Relaxed surfaces of CoAs (Pnma)

Miller indices refer to the conventional cell with roughly a = 5.2 Å, b = 3.5 Å, c = 5.8 Å. A slab's termination, or an adsorbate's site, needn't be the most stable one. Unless it was free, the lattice is the bulk crystal's, which may come from another functional.

A (011) slab (16 As and 16 Co atoms, net moment 1.9 μB), relaxed in r2SCAN:
32
Lattice="5.2174 0 0 0 6.8028 0 0 0 24.9454" pbc="T T F"
As 3.623 0.807 7.054
As 4.203 4.208 7.054
Co 5.173 2.231 8.076
Co 2.653 5.632 8.076
Co 2.68 2.798 8.218
Co 5.146 6.2 8.218
As 1.6 0.814 8.892
As 1.009 4.215 8.892
As 4.108 2.509 10.039
As 3.718 5.91 10.039
Co 0.001 0.611 10.888
Co 2.608 4.012 10.888
Co 2.595 1.035 11.11
Co 0.013 4.436 11.11
As 1.059 2.507 11.974
As 1.549 5.909 11.974
As 4.158 0.786 12.971
As 3.668 4.187 12.971
Co 2.622 2.258 13.836
Co 5.204 5.66 13.836
Co 5.216 2.683 14.058
Co 2.61 6.084 14.058
As 1.11 0.785 14.906
As 1.499 4.186 14.906
As 3.617 2.479 16.054
As 4.209 5.881 16.054
Co 2.537 0.495 16.727
Co 0.072 3.897 16.727
Co 0.044 1.063 16.869
Co 2.565 4.464 16.869
As 1.594 2.486 17.891
As 1.014 5.888 17.891

A (101) slab (12 As and 12 Co atoms, net moment 3.7 μB), relaxed in r2SCAN:
24
Lattice="3.455 0 0 0 7.8461 0 0 0 24.791" pbc="T T F"
As 0.864 7.154 7.042
As 0.864 2.42 7.473
Co 2.591 0.783 7.834
Co 0.864 4.727 7.818
Co 2.591 2.993 9.301
As 2.591 5.31 9.306
Co 0.864 6.949 9.369
As 2.591 0.664 10.034
As 0.864 2.813 10.87
Co 0.864 0.442 11.64
Co 2.591 4.347 11.633
As 0.864 5.976 11.566
As 2.591 0.963 13.225
Co 0.864 2.592 13.158
Co 2.591 6.497 13.151
As 2.591 4.126 13.921
As 0.864 6.274 14.757
Co 2.591 7.836 15.422
As 0.864 1.628 15.485
Co 0.864 3.945 15.49
Co 2.591 2.212 16.972
Co 0.864 6.156 16.957
As 2.591 4.518 17.318
As 2.591 7.631 17.749

A (001) slab (16 As and 16 Co atoms, net moment 2.1 μB), relaxed in r2SCAN:
32
Lattice="5.2174 0 0 0 6.91 0 0 0 24.7389" pbc="T T F"
As 1.04 2.61 6.868
As 1.62 6.066 6.918
Co 2.631 1.153 7.893
Co 2.632 4.066 7.916
Co 0.148 0.585 8.076
Co 0.149 4.631 8.074
As 4.258 2.602 8.643
As 3.678 6.064 8.769
As 1.53 0.897 9.907
As 1.512 4.287 9.93
Co 0.038 6.062 10.624
Co 0.023 2.57 10.753
Co 2.628 6.058 11.069
Co 2.591 2.575 11.185
As 4.119 4.33 11.783
As 4.131 0.849 11.874
As 1.084 6.06 12.83
As 1.096 2.578 12.92
Co 2.624 4.333 13.518
Co 2.587 0.851 13.635
Co 5.192 4.338 13.951
Co 5.177 0.847 14.079
As 3.704 2.622 14.774
As 3.685 6.012 14.796
As 1.537 0.844 15.935
As 0.958 4.307 16.061
Co 5.066 2.278 16.629
Co 5.067 6.324 16.628
Co 2.583 2.843 16.788
Co 2.585 5.756 16.811
As 3.595 0.842 17.786
As 4.175 4.299 17.836

A (210) slab (20 As and 20 Co atoms, net moment 5.4 μB), relaxed in r2SCAN:
40
Lattice="5.8601 0 0 0 8.6584 0 0 0 23.7766" pbc="T T F"
As 3.603 3.245 7.02
As 5.187 7.574 7.02
Co 4.051 0.981 7.425
Co 4.739 5.31 7.425
As 0.652 4.307 8.33
As 2.278 8.636 8.33
Co 1.904 2.334 8.36
Co 1.026 6.663 8.36
As 5.499 1.723 8.962
As 3.291 6.052 8.962
Co 4.193 3.648 9.366
Co 4.597 7.977 9.366
Co 1.185 0.724 10.388
Co 1.745 5.053 10.388
As 2.462 2.742 10.542
As 0.468 7.071 10.542
As 3.381 0.068 11.135
As 5.409 4.398 11.135
Co 4.661 2.049 11.354
Co 4.129 6.378 11.354
Co 1.199 3.466 12.422
Co 1.731 7.795 12.422
As 0.451 1.117 12.642
As 2.479 5.446 12.642
As 3.398 2.773 13.234
As 5.392 7.102 13.234
Co 4.115 0.462 13.389
Co 4.675 4.791 13.389
Co 1.667 1.867 14.411
Co 1.263 6.196 14.411
As 0.361 3.792 14.815
As 2.569 8.121 14.815
As 5.208 1.208 15.446
Co 3.956 3.181 15.417
As 3.582 5.537 15.446
Co 4.834 7.51 15.417
Co 1.121 0.204 16.351
Co 1.809 4.533 16.351
As 2.257 2.27 16.757
As 0.673 6.599 16.757
